Relaxed structures from a DFT study of F on O's site next to interstitial H in Al2O3 (R-3c)

They can include metastable forms and reference structures, such as a clean host or a free molecule. Learned potentials proposed many of the starting structures, and made any amorphous part.

A periodic cell (Al76FHO113, charge +2), relaxed in HSE06:
191
Lattice="4.7529 10.9763 -4.3267 7.1293 -9.6043 -4.3267 -11.8822 -1.372 -4.3267" pbc="T T T"
O -0.726 -1.485 -11.899
O 1.653 0.103 -11.903
O -0.926 1.378 -11.91
Al 0.002 -0.006 -11.068
Al -0.012 -2.745 -10.565
Al -2.378 1.358 -10.591
Al 2.383 1.359 -10.58
O -1.633 2.857 -9.756
O -1.65 -5.378 -9.733
O -3.831 -4.118 -9.735
O 0.934 -4.126 -9.732
O -1.651 -2.859 -9.733
O 3.119 -2.883 -9.725
O -4.023 -1.25 -9.739
O 0.732 -1.272 -9.734
O 5.495 -1.241 -9.734
O -1.451 -0.001 -9.742
O 3.302 -0.015 -9.742
O 0.737 1.24 -9.75
O -4.011 1.288 -9.711
O 5.475 1.266 -9.733
O 3.085 2.852 -9.73
O -3.842 4.099 -9.75
O 0.885 4.115 -9.708
O -1.662 5.392 -9.749
Al -4.747 -5.487 -8.897
Al 0.004 -5.48 -8.883
Al -2.373 -1.376 -8.901
Al 2.378 -1.384 -8.885
Al 7.139 -1.35 -8.884
Al -4.805 2.749 -8.919
Al 0.019 2.691 -8.923
Al 4.734 2.738 -8.886
Al -2.338 6.912 -8.926
Al -2.381 4.113 -8.614
Al -4.744 -8.231 -8.394
Al -2.375 -4.119 -8.412
Al 2.459 -4.12 -8.355
Al -4.748 -0.004 -8.421
Al 0.011 -0.025 -8.423
Al 4.75 0.001 -8.41
Al 9.508 0.007 -8.41
Al 2.372 4.12 -8.417
Al -4.756 8.223 -8.414
O -0.923 -9.612 -7.574
O -3.104 -8.349 -7.566
O -5.478 -6.75 -7.58
O -0.727 -6.749 -7.567
O -3.3 -5.495 -7.568
O 1.472 -5.501 -7.569
O -5.481 -4.229 -7.568
O -0.723 -4.23 -7.569
O -3.102 -2.632 -7.574
O 1.659 -2.635 -7.566
O 6.4 -2.647 -7.585
O -5.67 -1.364 -7.579
O -0.92 -1.375 -7.571
O 3.834 -1.369 -7.572
O 8.583 -1.37 -7.573
O -3.1 -0.111 -7.579
O 1.651 -0.113 -7.574
O 6.4 -0.114 -7.57
O -5.459 1.497 -7.573
O -0.71 1.485 -7.596
O 4.019 1.484 -7.573
O 8.773 1.492 -7.571
O 6.201 2.746 -7.56
O 1.428 2.756 -7.569
O -5.478 3.989 -7.574
O 4.011 4.002 -7.568
O 8.777 4.002 -7.585
O -7.86 5.599 -7.565
O 1.646 5.603 -7.578
O -5.672 6.855 -7.568
O -0.933 6.875 -7.6
O -3.101 8.086 -7.568
O -3.195 2.83 -7.47
O -0.861 4.046 -7.467
O 4.011 -4.209 -7.446
O -3.075 5.443 -7.435
Al -7.132 -6.857 -6.825
Al 0.035 5.554 -6.751
Al -2.374 -6.867 -6.732
Al 2.28 -6.89 -6.655
Al -4.75 -2.737 -6.743
Al 0.011 -2.744 -6.732
Al 4.751 -2.736 -6.724
Al 9.498 -2.747 -6.73
Al -2.338 1.312 -6.743
Al -7.148 1.367 -6.73
Al 2.386 1.356 -6.731
Al 7.123 1.369 -6.733
Al -4.825 5.493 -6.705
Al 4.739 5.487 -6.729
Al -2.372 9.618 -6.73
Al -4.743 -5.479 -6.258
Al -7.126 -1.36 -6.26
Al -2.371 -1.393 -6.252
Al 7.112 6.866 -6.251
Al 2.372 -9.61 -6.248
Al -0.022 -5.475 -6.244
Al 4.665 -5.428 -6.233
Al 2.382 -1.376 -6.241
Al 7.133 -1.372 -6.246
Al -9.505 2.747 -6.244
Al -4.814 2.697 -6.25
Al 0.065 2.709 -6.239
Al 4.739 2.742 -6.25
Al -2.374 6.929 -6.232
Al 2.395 6.879 -6.25
Al -2.354 4.126 -6.102
O 5.649 -6.834 -5.466
O 3.085 -8.119 -5.407
O 0.887 -6.858 -5.39
O -1.667 -5.603 -5.408
O 3.065 -5.614 -5.376
O 7.858 -5.617 -5.403
O -8.76 -4.035 -5.375
O -4.027 -3.999 -5.409
O 0.722 -4.005 -5.402
O 5.496 -4.013 -5.403
O -6.195 -2.719 -5.42
O -1.452 -2.746 -5.406
O 3.296 -2.723 -5.37
O -8.771 -1.496 -5.405
O -4.017 -1.474 -5.411
O 0.731 -1.489 -5.404
O 5.487 -1.484 -5.41
O -6.397 0.121 -5.416
O -1.636 0.109 -5.416
O 3.111 0.113 -5.407
O -8.594 1.363 -5.408
O -3.817 1.379 -5.408
O 0.933 1.353 -5.406
O 5.678 1.382 -5.407
O -6.421 2.629 -5.406
O -1.614 2.623 -5.441
O 3.089 2.634 -5.411
O -4.014 4.154 -5.391
O 0.709 4.234 -5.402
O 5.455 4.227 -5.408
O -1.438 5.525 -5.446
O 3.285 5.494 -5.405
O 5.475 6.744 -5.396
O 0.731 6.768 -5.424
O 3.107 8.355 -5.407
O 0.925 9.613 -5.409
Al 4.747 -8.223 -4.587
Al -2.377 -4.111 -4.571
Al 2.364 -4.102 -4.561
Al -9.501 -0.014 -4.563
Al -4.752 0.004 -4.565
Al 0.015 -0.015 -4.562
Al 4.76 0.001 -4.572
Al 2.37 4.119 -4.561
Al 4.748 8.23 -4.562
Al 2.357 -6.858 -4.056
Al -4.735 -2.723 -4.099
Al -0.003 -2.745 -4.084
Al 4.753 -2.733 -4.088
Al -7.141 1.37 -4.087
Al -2.352 1.357 -4.114
Al 2.383 1.368 -4.086
Al -0.002 5.526 -4.143
Al 4.733 5.493 -4.085
H -3.398 3.39 -3.987
O 3.825 -4.112 -3.251
O -0.729 1.283 -3.256
O 1.626 5.374 -3.251
O 1.638 -5.374 -3.227
O -0.926 -4.115 -3.242
O -3.102 -2.851 -3.245
O 1.645 -2.854 -3.229
O -5.479 -1.257 -3.247
O -0.728 -1.253 -3.244
O 4.032 -1.256 -3.234
O -3.293 0.014 -3.249
O 1.454 0.002 -3.237
O -5.496 1.257 -3.242
O 4.028 1.264 -3.248
O -3.167 2.827 -3.216
O 1.639 2.849 -3.241
F -0.801 4.118 -3.187
O 3.822 4.115 -3.244
Al -2.381 -1.363 -2.404
Al 2.383 -1.368 -2.404
Al 0.047 2.677 -2.338
Al 0 -0.03 -1.917
O 0.931 -1.386 -1.078
O -1.649 -0.103 -1.085
O 0.719 1.463 -1.068

A periodic cell (Al76FHO113), relaxed in HSE06:
191
Lattice="4.7529 10.9763 -4.3267 7.1293 -9.6043 -4.3267 -11.8822 -1.372 -4.3267" pbc="T T T"
O -0.727 -1.492 -11.891
O 1.648 0.108 -11.9
O -0.919 1.367 -11.9
Al 0 -0.002 -11.058
Al 0.011 -2.751 -10.561
Al -2.372 1.372 -10.58
Al 2.374 1.38 -10.585
O -1.649 -5.388 -9.74
O -3.82 -4.115 -9.733
O 0.942 -4.138 -9.685
O -1.631 -2.868 -9.716
O 3.108 -2.817 -9.745
O -4.016 -1.261 -9.735
O 5.482 -1.256 -9.733
O 0.728 -1.249 -9.741
O -1.456 -0.001 -9.734
O 3.302 0.02 -9.742
O -4.022 1.258 -9.745
O 0.726 1.267 -9.739
O 5.481 1.264 -9.735
O -1.649 2.855 -9.732
O 3.106 2.868 -9.743
O -3.834 4.114 -9.732
O 0.917 4.117 -9.738
O -1.65 5.374 -9.733
Al -0.006 -5.567 -8.95
Al -4.746 -5.485 -8.895
Al -2.37 -1.375 -8.89
Al 7.132 -1.373 -8.89
Al 2.373 -1.313 -8.894
Al -4.754 2.735 -8.899
Al -0.003 2.748 -8.894
Al 4.76 2.76 -8.91
Al -2.378 6.856 -8.896
Al -4.757 -8.235 -8.416
Al -2.351 -4.124 -8.408
Al 2.448 -3.986 -8.441
Al -4.747 -0.007 -8.425
Al -0.004 0.011 -8.413
Al 4.764 0.015 -8.415
Al 9.51 -0.002 -8.41
Al -2.379 4.113 -8.413
Al 2.368 4.123 -8.412
Al -4.754 8.227 -8.41
H 1.406 -6.288 -8.114
O -0.927 -9.608 -7.578
O -3.11 -8.348 -7.574
O -5.478 -6.748 -7.572
O -0.738 -6.748 -7.577
O -3.288 -5.485 -7.571
O -0.656 -4.26 -7.557
O -5.475 -4.229 -7.573
O 4.091 -4.188 -7.602
O -3.091 -2.642 -7.571
O 6.417 -2.623 -7.569
O 1.646 -2.527 -7.596
O -5.672 -1.378 -7.583
O -0.92 -1.367 -7.57
O 8.595 -1.371 -7.565
O 3.843 -1.347 -7.571
O -3.104 -0.114 -7.571
O 1.651 -0.065 -7.581
O 6.411 -0.105 -7.574
O -5.476 1.47 -7.6
O -0.733 1.489 -7.57
O 4.031 1.5 -7.579
O 8.78 1.482 -7.577
O -3.303 2.745 -7.566
O 1.452 2.756 -7.574
O 6.212 2.762 -7.596
O -5.484 4.001 -7.57
O -0.732 4.004 -7.571
O 4.031 4.019 -7.592
O 8.789 3.994 -7.56
O -7.849 5.59 -7.555
O -3.104 5.598 -7.568
O 1.641 5.602 -7.567
O -5.674 6.851 -7.556
O -0.924 6.853 -7.573
O -3.103 8.12 -7.572
F 1.799 -4.829 -7.034
Al 2.345 -6.897 -6.791
Al -7.137 1.35 -6.77
Al -7.129 -6.86 -6.73
Al -2.387 -6.868 -6.737
Al -4.749 -2.747 -6.735
Al 0.014 -2.716 -6.711
Al 4.77 -2.724 -6.728
Al 9.506 -2.75 -6.729
Al -2.383 1.373 -6.728
Al 2.38 1.394 -6.735
Al 7.132 1.382 -6.741
Al -4.747 5.476 -6.737
Al -0.003 5.486 -6.727
Al 4.753 5.495 -6.729
Al -2.376 9.606 -6.736
Al 2.378 -9.624 -6.252
Al -7.13 -1.386 -6.256
Al 2.379 -1.35 -6.254
Al -9.513 2.728 -6.26
Al -4.765 2.738 -6.25
Al 4.755 2.749 -6.263
Al -2.366 6.869 -6.256
Al -4.756 -5.487 -6.25
Al 4.753 -5.483 -6.237
Al -0.059 -5.44 -6.187
Al -2.38 -1.368 -6.249
Al 7.141 -1.368 -6.248
Al -0.007 2.746 -6.249
Al 2.374 6.859 -6.242
Al 7.13 6.862 -6.247
O 0.926 -6.817 -5.471
O -6.464 2.573 -5.53
O 3.096 -8.125 -5.422
O 5.678 -6.865 -5.41
O -1.677 -5.588 -5.396
O 7.857 -5.601 -5.408
O -8.781 -4.007 -5.397
O -4.029 -4.006 -5.406
O 5.489 -3.996 -5.405
O -6.21 -2.755 -5.416
O -1.47 -2.732 -5.407
O 3.291 -2.743 -5.417
O -8.781 -1.491 -5.413
O -4.029 -1.49 -5.415
O 0.728 -1.464 -5.406
O 5.486 -1.481 -5.411
O -6.407 0.086 -5.42
O -1.656 0.117 -5.409
O 3.105 0.121 -5.412
O -8.603 1.354 -5.417
O -3.847 1.373 -5.402
O 0.917 1.38 -5.407
O 5.677 1.372 -5.425
O -1.658 2.635 -5.406
O 3.103 2.637 -5.421
O -4.03 4.246 -5.394
O 0.724 4.228 -5.408
O 5.48 4.227 -5.415
O -1.45 5.492 -5.415
O 3.296 5.487 -5.408
O 0.728 6.75 -5.405
O 5.48 6.747 -5.401
O 3.104 8.342 -5.4
O 0.924 9.598 -5.406
O 3.164 -5.618 -5.33
O 0.658 -3.966 -5.305
Al 4.749 -8.235 -4.573
Al -2.389 -4.098 -4.551
Al 2.373 -4.114 -4.564
Al -9.511 -0.009 -4.573
Al -4.763 -0.021 -4.568
Al -0.006 0.009 -4.566
Al 4.754 0.002 -4.575
Al -2.371 4.125 -4.563
Al 2.373 4.115 -4.573
Al 4.751 8.229 -4.558
Al 2.406 -6.845 -4.098
Al -4.759 -2.756 -4.089
Al -0.007 -2.735 -4.057
Al 4.754 -2.747 -4.086
Al -7.13 1.355 -4.105
Al -2.387 1.373 -4.085
Al 2.369 1.368 -4.094
Al 0 5.489 -4.083
Al 4.749 5.48 -4.09
O 4.02 1.249 -3.262
O 1.642 2.85 -3.25
O 3.814 4.104 -3.271
O 1.647 -5.376 -3.242
O -0.939 -4.108 -3.222
O 3.834 -4.106 -3.231
O -3.111 -2.855 -3.242
O 1.651 -2.848 -3.227
O -5.48 -1.296 -3.243
O -0.732 -1.256 -3.237
O 4.024 -1.264 -3.249
O -3.294 -0.009 -3.248
O 1.451 0.001 -3.243
O -5.494 1.164 -3.241
O -0.737 1.26 -3.246
O -3.117 2.871 -3.243
O -0.917 4.111 -3.244
O 1.646 5.375 -3.244
Al -2.379 -1.374 -2.399
Al 2.376 -1.37 -2.399
Al -0.004 2.74 -2.405
Al -0.002 -0.003 -1.92
O 0.918 -1.375 -1.072
O -1.65 -0.114 -1.079
O 0.723 1.479 -1.083

A periodic cell (Al76FHO113), relaxed in HSE06:
191
Lattice="4.7529 10.9763 -4.3267 7.1293 -9.6043 -4.3267 -11.8822 -1.372 -4.3267" pbc="T T T"
O -0.731 -1.467 -11.905
O 1.657 0.126 -11.903
O -0.908 1.374 -11.894
Al 0.011 0.016 -11.056
Al -0.023 -2.696 -10.622
Al -2.373 1.37 -10.557
Al 2.382 1.381 -10.577
O 0.893 -4.037 -9.861
O -1.664 -5.373 -9.758
O 3.098 -2.846 -9.756
O -3.83 -4.116 -9.736
O -1.651 -2.854 -9.737
O -4.028 -1.271 -9.731
O 5.478 -1.26 -9.735
O 0.726 -1.242 -9.748
O -1.453 0.001 -9.727
O 3.296 0.003 -9.735
O -4.025 1.248 -9.73
O 0.733 1.27 -9.734
O 5.482 1.256 -9.729
O -1.64 2.857 -9.724
O 3.115 2.865 -9.738
O -3.829 4.115 -9.73
O 0.929 4.117 -9.733
O -1.638 5.375 -9.734
Al -0.005 -5.462 -9.039
Al -4.745 -5.483 -8.894
Al -2.377 -1.374 -8.89
Al 2.369 -1.378 -8.901
Al 7.123 -1.378 -8.89
Al -4.756 2.737 -8.898
Al 0.004 2.748 -8.89
Al 4.754 2.731 -8.874
Al -2.374 6.86 -8.899
H 1.479 -5.628 -8.54
Al 2.337 -4.141 -8.501
Al -4.742 -8.229 -8.413
Al -2.352 -4.114 -8.411
Al -4.754 -0.007 -8.413
Al -0.002 0 -8.413
Al 4.748 -0.01 -8.412
Al 9.501 -0.004 -8.415
Al -2.377 4.115 -8.41
Al 2.371 4.116 -8.406
Al -4.746 8.25 -8.428
O -0.912 -9.587 -7.572
O -3.09 -8.329 -7.572
O -5.471 -6.747 -7.571
O -0.646 -6.709 -7.56
O -3.272 -5.486 -7.573
O -5.471 -4.231 -7.574
O -0.654 -4.248 -7.577
O 3.998 -4.245 -7.587
O 1.636 -2.664 -7.589
O -3.095 -2.64 -7.57
O 6.392 -2.639 -7.572
O -5.673 -1.379 -7.571
O -0.921 -1.374 -7.571
O 3.822 -1.384 -7.574
O 8.577 -1.373 -7.573
O -3.106 -0.117 -7.569
O 1.646 -0.123 -7.575
O 6.397 -0.119 -7.568
O -5.479 1.473 -7.593
O -0.729 1.483 -7.566
O 4.022 1.477 -7.571
O 8.786 1.47 -7.56
O -3.298 2.735 -7.582
O 1.454 2.741 -7.571
O -5.486 4.006 -7.594
O -0.73 4.005 -7.565
O 4.02 4.001 -7.564
O -7.879 5.612 -7.601
O -3.102 5.616 -7.596
O 1.641 5.601 -7.569
O -5.676 6.888 -7.622
O -0.92 6.866 -7.571
O -3.101 8.133 -7.577
O 6.21 2.73 -7.543
O 8.796 3.975 -7.52
F 1.721 -5.267 -6.828
Al -7.135 1.362 -6.758
Al -4.765 5.513 -6.784
Al -7.119 -6.858 -6.72
Al -2.349 -6.855 -6.735
Al 4.737 -2.763 -6.74
Al -4.748 -2.748 -6.731
Al 0 -2.739 -6.716
Al 9.494 -2.742 -6.742
Al -2.382 1.372 -6.73
Al 2.371 1.363 -6.731
Al 7.135 1.357 -6.72
Al -0.004 5.491 -6.728
Al 4.744 5.488 -6.723
Al -2.383 9.611 -6.731
Al 2.442 -6.938 -6.587
Al 2.374 -1.385 -6.253
Al -9.516 2.734 -6.266
Al -4.76 2.751 -6.266
Al -2.379 6.864 -6.257
Al 2.373 -9.633 -6.244
Al -4.744 -5.491 -6.248
Al -0.022 -5.481 -6.166
Al 4.767 -5.495 -6.225
Al -7.124 -1.375 -6.249
Al -2.379 -1.37 -6.248
Al 7.119 -1.381 -6.247
Al -0.007 2.743 -6.247
Al 4.751 2.736 -6.239
Al 2.371 6.862 -6.245
Al 7.133 6.868 -6.236
O -6.452 2.58 -5.515
O -3.973 4.25 -5.494
O 3.114 -8.168 -5.367
O 5.688 -6.875 -5.402
O -1.659 -5.594 -5.394
O 7.856 -5.597 -5.411
O -8.773 -3.993 -5.41
O -4.025 -4.003 -5.408
O 5.486 -4.002 -5.411
O 3.287 -2.768 -5.411
O -6.205 -2.746 -5.409
O -1.47 -2.739 -5.409
O -8.775 -1.477 -5.413
O -4.028 -1.481 -5.407
O 0.726 -1.477 -5.413
O 5.47 -1.492 -5.409
O -6.4 0.101 -5.403
O -1.656 0.116 -5.406
O 3.099 0.103 -5.412
O -8.598 1.375 -5.408
O -3.84 1.382 -5.408
O 0.916 1.371 -5.412
O 5.669 1.359 -5.405
O -1.656 2.634 -5.397
O 3.098 2.624 -5.41
O 0.722 4.225 -5.408
O 5.474 4.224 -5.409
O -1.454 5.496 -5.409
O 3.29 5.486 -5.412
O 0.726 6.748 -5.406
O 5.476 6.75 -5.411
O 3.101 8.351 -5.413
O 0.919 9.594 -5.406
O 0.932 -6.882 -5.35
O 0.674 -3.972 -5.308
O 3.231 -5.663 -5.234
Al -2.386 -4.103 -4.554
Al -9.499 0.007 -4.568
Al -4.753 0.006 -4.569
Al -0.005 0.001 -4.571
Al 4.748 -0.009 -4.568
Al -2.383 4.13 -4.57
Al 2.37 4.114 -4.574
Al 4.757 8.241 -4.589
Al 4.773 -8.243 -4.542
Al 2.382 -4.134 -4.54
Al -4.758 -2.738 -4.087
Al -0.002 -2.741 -4.064
Al 4.755 -2.749 -4.085
Al -7.117 1.393 -4.102
Al -2.384 1.379 -4.084
Al 2.371 1.368 -4.092
Al -0.006 5.484 -4.087
Al 4.741 5.492 -4.094
Al 2.394 -6.868 -4.002
O 1.452 0.003 -3.251
O 3.813 4.113 -3.266
O 1.648 -5.377 -3.215
O -0.939 -4.111 -3.226
O 3.84 -4.103 -3.217
O 1.653 -2.851 -3.228
O -3.113 -2.85 -3.243
O -0.733 -1.255 -3.247
O 4.026 -1.262 -3.248
O -5.483 -1.249 -3.242
O -3.303 0.004 -3.242
O -5.473 1.301 -3.232
O -0.734 1.262 -3.244
O 4.02 1.254 -3.25
O -3.131 2.857 -3.22
O 1.64 2.851 -3.25
O -0.932 4.113 -3.241
O 1.638 5.374 -3.249
Al -2.377 -1.369 -2.403
Al 2.377 -1.367 -2.408
Al -0.003 2.74 -2.402
Al -0.001 0.007 -1.926
O 0.919 -1.359 -1.095
O -1.648 -0.112 -1.081
O 0.734 1.485 -1.082

A periodic cell (Al76FHO113, charge -2), relaxed in HSE06:
191
Lattice="4.7529 10.9763 -4.3267 7.1293 -9.6043 -4.3267 -11.8822 -1.372 -4.3267" pbc="T T T"
O -0.736 -1.487 -11.9
O 1.665 0.08 -11.875
O -0.917 1.365 -11.897
Al 0.004 -0.011 -11.051
Al -0.019 -2.744 -10.579
Al -2.375 1.372 -10.585
Al 2.379 1.368 -10.552
O 3.066 -2.829 -9.765
O 0.919 4.117 -9.76
O -1.644 5.372 -9.758
O -1.652 -5.387 -9.741
O -3.811 -4.062 -9.715
O 0.886 -4.118 -9.737
O -1.646 -2.852 -9.736
O 0.714 -1.255 -9.737
O 5.468 -1.253 -9.735
O -4.022 -1.25 -9.738
O -1.462 0.001 -9.737
O 3.296 0.008 -9.721
O -4.018 1.268 -9.739
O 0.716 1.255 -9.734
O 5.484 1.264 -9.729
O -1.645 2.853 -9.748
O 3.113 2.857 -9.731
O -3.83 4.107 -9.739
Al -4.784 -5.538 -9.058
Al -0.023 -5.505 -8.892
Al -2.377 -1.376 -8.894
Al 2.365 -1.358 -8.891
Al 7.134 -1.446 -8.915
Al -4.745 2.747 -8.888
Al 4.752 2.747 -8.887
Al 0.001 2.759 -8.885
Al -2.358 6.851 -8.897
Al -4.725 -8.247 -8.36
Al -2.4 -4.119 -8.421
Al 2.272 -4.078 -8.422
Al -4.742 0.002 -8.414
Al -0.012 0.014 -8.409
Al 4.762 -0.001 -8.404
Al 9.488 -0.007 -8.417
Al -2.363 4.123 -8.411
Al 2.366 4.125 -8.41
Al -4.749 8.211 -8.406
O -0.903 -9.622 -7.557
O -5.486 -6.752 -7.603
O -0.738 -6.762 -7.573
O -3.298 -5.502 -7.591
O 1.409 -5.494 -7.575
O -5.481 -4.221 -7.576
O -0.749 -4.228 -7.574
O -3.099 -2.622 -7.57
O 1.573 -2.582 -7.591
O 6.338 -2.559 -7.556
O -5.651 -1.378 -7.575
O -0.936 -1.358 -7.571
O 8.577 -1.384 -7.577
O 3.796 -1.34 -7.564
O -3.102 -0.099 -7.568
O 1.632 -0.087 -7.563
O 6.404 -0.088 -7.568
O -5.464 1.483 -7.571
O -0.735 1.487 -7.566
O 4.032 1.488 -7.567
O 8.781 1.489 -7.572
O 1.465 2.718 -7.621
O -3.298 2.753 -7.573
O 6.214 2.754 -7.573
O -5.479 4.006 -7.572
O -0.727 4.006 -7.59
O 4.025 4.006 -7.572
O 8.792 4.009 -7.588
O -7.867 5.593 -7.576
O -3.125 5.605 -7.602
O 1.658 5.623 -7.611
O -5.688 6.849 -7.57
O -0.925 6.864 -7.595
O -3.103 8.123 -7.573
O -3.085 -8.394 -7.522
O 3.772 -4.098 -7.515
Al 9.481 -2.777 -6.75
Al -7.127 -6.854 -6.736
Al -2.381 -6.864 -6.731
Al 2.366 -6.851 -6.728
Al -4.746 -2.753 -6.736
Al -0.034 -2.737 -6.73
Al 4.668 -2.727 -6.701
Al -7.103 1.358 -6.726
Al -2.376 1.39 -6.712
Al 2.373 1.396 -6.727
Al 7.133 1.38 -6.735
Al -4.752 5.49 -6.732
Al 4.751 5.487 -6.729
Al -2.365 9.596 -6.719
Al 0.015 5.504 -6.623
Al -4.748 -5.482 -6.311
Al -0.009 -5.488 -6.255
Al 4.748 -5.422 -6.336
H 7.006 -4.437 -6.33
Al 7.108 -1.357 -6.258
Al -2.386 6.866 -6.266
Al 2.372 6.854 -6.263
Al 2.381 -9.607 -6.241
Al -7.113 -1.378 -6.246
Al -2.382 -1.36 -6.248
Al 2.335 -1.343 -6.248
Al -9.442 2.694 -6.249
Al 4.756 2.748 -6.247
Al -4.744 2.754 -6.24
Al -0.008 2.767 -6.238
Al 7.129 6.852 -6.25
O 0.842 4.21 -5.586
O 5.734 -6.856 -5.452
O -1.499 5.508 -5.483
O 0.754 6.809 -5.492
O 3.109 -8.123 -5.402
O 0.915 -6.862 -5.41
O -1.647 -5.601 -5.419
O 3.092 -5.605 -5.41
O -8.772 -4.011 -5.404
O -4.022 -4.003 -5.434
O 0.721 -4.002 -5.415
O -6.202 -2.744 -5.411
O -1.461 -2.746 -5.419
O 3.225 -2.672 -5.367
O -8.764 -1.5 -5.399
O -4.022 -1.481 -5.41
O 0.699 -1.474 -5.404
O 5.465 -1.461 -5.399
O -6.371 0.097 -5.405
O -1.649 0.114 -5.397
O 3.109 0.122 -5.403
O -8.519 1.335 -5.369
O -3.837 1.371 -5.41
O 0.924 1.379 -5.391
O 5.684 1.381 -5.406
O -6.387 2.628 -5.399
O -1.679 2.641 -5.409
O 3.121 2.632 -5.409
O 5.494 4.224 -5.411
O -4.057 4.253 -5.407
O 3.32 5.489 -5.414
O 5.488 6.74 -5.404
O 3.109 8.34 -5.412
O 0.916 9.6 -5.406
O 8.025 -5.806 -5.29
O 5.292 -3.955 -5.304
Al 4.772 -8.215 -4.592
Al -2.387 -4.122 -4.574
Al 2.379 -4.108 -4.576
Al -4.734 -0.002 -4.558
Al -0.001 0.004 -4.55
Al 4.771 0.003 -4.564
Al 2.338 4.133 -4.588
Al 4.743 8.21 -4.561
Al -9.472 -0.03 -4.536
Al -2.419 4.23 -4.524
Al 2.383 -6.853 -4.096
Al -4.75 -2.755 -4.088
Al -0.001 -2.756 -4.089
Al 4.739 -2.734 -4.052
Al 2.425 1.34 -4.086
Al -7.116 1.358 -4.078
Al -2.36 1.404 -4.074
Al 4.753 5.476 -4.088
F -0.155 3.461 -3.673
Al -0.301 5.283 -3.53
O -0.912 -4.121 -3.251
O -3.089 -2.837 -3.284
O 1.671 5.32 -3.266
O 1.642 -5.382 -3.248
O 3.802 -4.11 -3.214
O 1.637 -2.864 -3.234
O -5.472 -1.265 -3.24
O -0.731 -1.303 -3.232
O 4.033 -1.258 -3.223
O -3.293 0.005 -3.242
O 1.472 -0.038 -3.247
O -0.718 1.162 -3.195
O 4.079 1.234 -3.245
O -5.484 1.254 -3.232
O -3.153 2.839 -3.249
O 3.884 4.114 -3.231
O 1.862 2.727 -3.124
Al -2.392 -1.383 -2.407
Al 2.388 -1.389 -2.396
Al 0.176 2.539 -2.277
Al -0.011 -0.095 -1.916
O 0.93 -1.413 -1.071
O -1.656 -0.13 -1.071
O 0.75 1.34 -1.022
